Relaxed structures: Fm-3m KCl(100) on P42/ncm AuI(001)

5 cells of KCl(100) on 5 of AuI(001), with [03-1] along [120]; the film is strained by −3.1% and −3.1% in the plane and +0.8% along its normal. The learned potential PET-MAD placed the film on the substrate, for up to three pairs of terminations. DFT then relaxed up to 6 Å on each side of the interface, with the rest of the substrate held and the rest of the film rigid, and the same atoms of each slab alone.

The interface (30 Au, 30 Cl, 30 I and 30 K atoms), relaxed in r2SCAN+rVV10:
120
Lattice="4.2777 8.5554 0 -8.5554 4.2777 0 0 0 51.2" pbc="T T F"
I -4.277 2.143 6.866
I 0 2.143 6.866
I -4.277 6.42 6.866
I 0 6.42 6.866
I -4.277 10.698 6.866
Au -5.343 3.21 9.032
Au -1.066 3.21 9.032
Au -7.489 5.349 9.03
Au -3.212 5.349 9.03
Au 1.066 5.349 9.03
Au -5.343 7.488 9.032
Au -1.066 7.488 9.032
Au 3.212 7.488 9.032
Au -3.212 9.627 9.03
Au 1.066 9.627 9.03
I -6.417 4.278 11.191
I -2.139 4.278 11.191
I 2.139 4.278 11.191
I -2.139 8.555 11.191
I 2.139 8.555 11.191
I -4.278 2.139 13.899
I 0 2.139 13.899
I -4.278 6.417 13.899
I 0 6.417 13.899
I -4.278 10.694 13.899
Au -1.069 1.069 16.045
Au -3.208 3.208 16.045
Au 1.069 3.208 16.045
Au -5.347 5.347 16.045
Au -1.069 5.347 16.045
Au -3.208 7.486 16.045
Au 1.069 7.486 16.045
Au -5.347 9.625 16.045
Au -1.069 9.625 16.045
Au -3.208 11.764 16.045
I -6.417 4.278 18.191
I -2.139 4.278 18.191
I 2.139 4.278 18.191
I -2.139 8.555 18.191
I 2.139 8.555 18.191
I 0.019 2.126 20.911
I -4.279 6.449 20.913
I -0.005 6.437 20.938
I -4.261 10.69 20.924
I 0.029 10.676 20.925
Au -5.341 3.21 23.044
Au -7.451 5.319 23.047
Au -1.045 3.202 23.051
Au -3.213 5.377 23.052
Au 1.092 5.351 23.062
Au -5.359 7.533 23.057
Au -1.069 7.506 23.092
Au 3.221 7.477 23.077
Au -3.19 9.633 23.087
Au 1.097 9.603 23.073
I 2.09 4.245 25.235
I -6.344 4.312 25.215
I -2.159 4.26 25.181
I 2.218 8.592 25.234
I -2.149 8.562 25.252
Cl -4.009 10.838 28.524
Cl -2.304 1.438 28.63
Cl -4.858 4.857 28.617
K -7.872 5.28 28.604
K 1.554 6.977 28.618
Cl -1.431 7.415 28.64
K -4.427 7.844 28.593
K -1.011 10.421 28.565
Cl 1.122 3.989 28.681
K -1.865 4.431 28.767
Cl -7.865 5.274 31.736
Cl 1.558 6.983 31.743
Cl -4.427 7.844 31.733
Cl -1.013 10.418 31.722
K -4.005 10.836 31.721
K -2.302 1.421 31.77
K 1.135 3.988 31.79
Cl -1.868 4.424 31.808
K -4.871 4.854 31.762
K -1.434 7.426 31.772
Cl -2.296 1.426 34.897
Cl 1.127 3.993 34.897
K -1.868 4.421 34.897
Cl -4.862 4.848 34.897
K -7.856 5.276 34.897
K 1.554 6.987 34.897
Cl -1.44 7.415 34.897
K -4.434 7.843 34.897
K -1.012 10.41 34.897
Cl -4.007 10.837 34.897
K -2.296 1.426 38.041
K 1.127 3.993 38.041
Cl -1.868 4.421 38.041
K -4.862 4.848 38.041
Cl -7.856 5.276 38.041
Cl 1.554 6.987 38.041
K -1.44 7.415 38.041
Cl -4.434 7.843 38.041
Cl -1.012 10.41 38.041
K -4.007 10.837 38.041
Cl -2.287 1.431 41.184
Cl 1.135 3.998 41.184
K -1.858 4.426 41.182
Cl -4.854 4.853 41.184
K -7.847 5.282 41.182
K 1.564 6.993 41.182
Cl -1.432 7.42 41.184
K -4.424 7.848 41.182
K -1.002 10.415 41.182
Cl -3.999 10.842 41.184
K -2.291 1.429 44.299
K 1.131 3.996 44.299
Cl -1.864 4.424 44.324
K -4.858 4.851 44.299
Cl -7.852 5.279 44.324
Cl 1.558 6.99 44.324
K -1.436 7.418 44.299
Cl -4.43 7.846 44.324
Cl -1.008 10.412 44.324
K -4.002 10.84 44.299

The strained slab of Fm-3m KCl(100) alone (30 Cl and 30 K atoms), relaxed in r2SCAN+rVV10:
60
Lattice="4.2777 8.5554 0 -8.5554 4.2777 0 0 0 28.8" pbc="T T F"
Cl -2.288 1.428 6.544
Cl -3.995 10.841 6.548
Cl 1.136 3.996 6.553
K -1.859 4.425 6.574
Cl -4.852 4.85 6.551
K -7.845 5.28 6.573
K 1.565 6.991 6.569
Cl -1.43 7.417 6.552
K -4.424 7.844 6.586
K -1.002 10.411 6.571
K -2.291 1.425 9.686
K 1.132 3.992 9.69
Cl -1.863 4.418 9.688
K -4.856 4.848 9.689
Cl -7.851 5.275 9.688
Cl 1.561 6.986 9.687
K -1.432 7.415 9.688
Cl -4.43 7.843 9.694
Cl -1.007 10.408 9.689
K -3.999 10.838 9.684
Cl -2.295 1.425 12.828
Cl 1.127 3.991 12.828
K -1.867 4.419 12.828
Cl -4.862 4.847 12.828
K -7.856 5.275 12.828
K 1.555 6.986 12.828
Cl -1.44 7.413 12.828
K -4.434 7.841 12.828
K -1.012 10.408 12.828
Cl -4.006 10.836 12.828
K -2.295 1.425 15.972
K 1.127 3.991 15.972
Cl -1.867 4.419 15.972
K -4.862 4.847 15.972
Cl -7.856 5.275 15.972
Cl 1.555 6.986 15.972
K -1.44 7.413 15.972
Cl -4.434 7.841 15.972
Cl -1.012 10.408 15.972
K -4.006 10.836 15.972
Cl -2.287 1.429 19.115
Cl 1.135 3.996 19.115
K -1.857 4.424 19.114
Cl -4.854 4.851 19.115
K -7.846 5.28 19.114
K 1.565 6.991 19.114
Cl -1.432 7.418 19.115
K -4.424 7.846 19.114
K -1.002 10.413 19.114
Cl -3.998 10.84 19.115
K -2.291 1.427 22.231
K 1.131 3.994 22.231
K -4.857 4.85 22.231
K -1.435 7.416 22.231
K -4.002 10.838 22.231
Cl -1.863 4.422 22.256
Cl -7.852 5.277 22.256
Cl 1.559 6.989 22.256
Cl -4.43 7.844 22.256
Cl -1.008 10.411 22.256
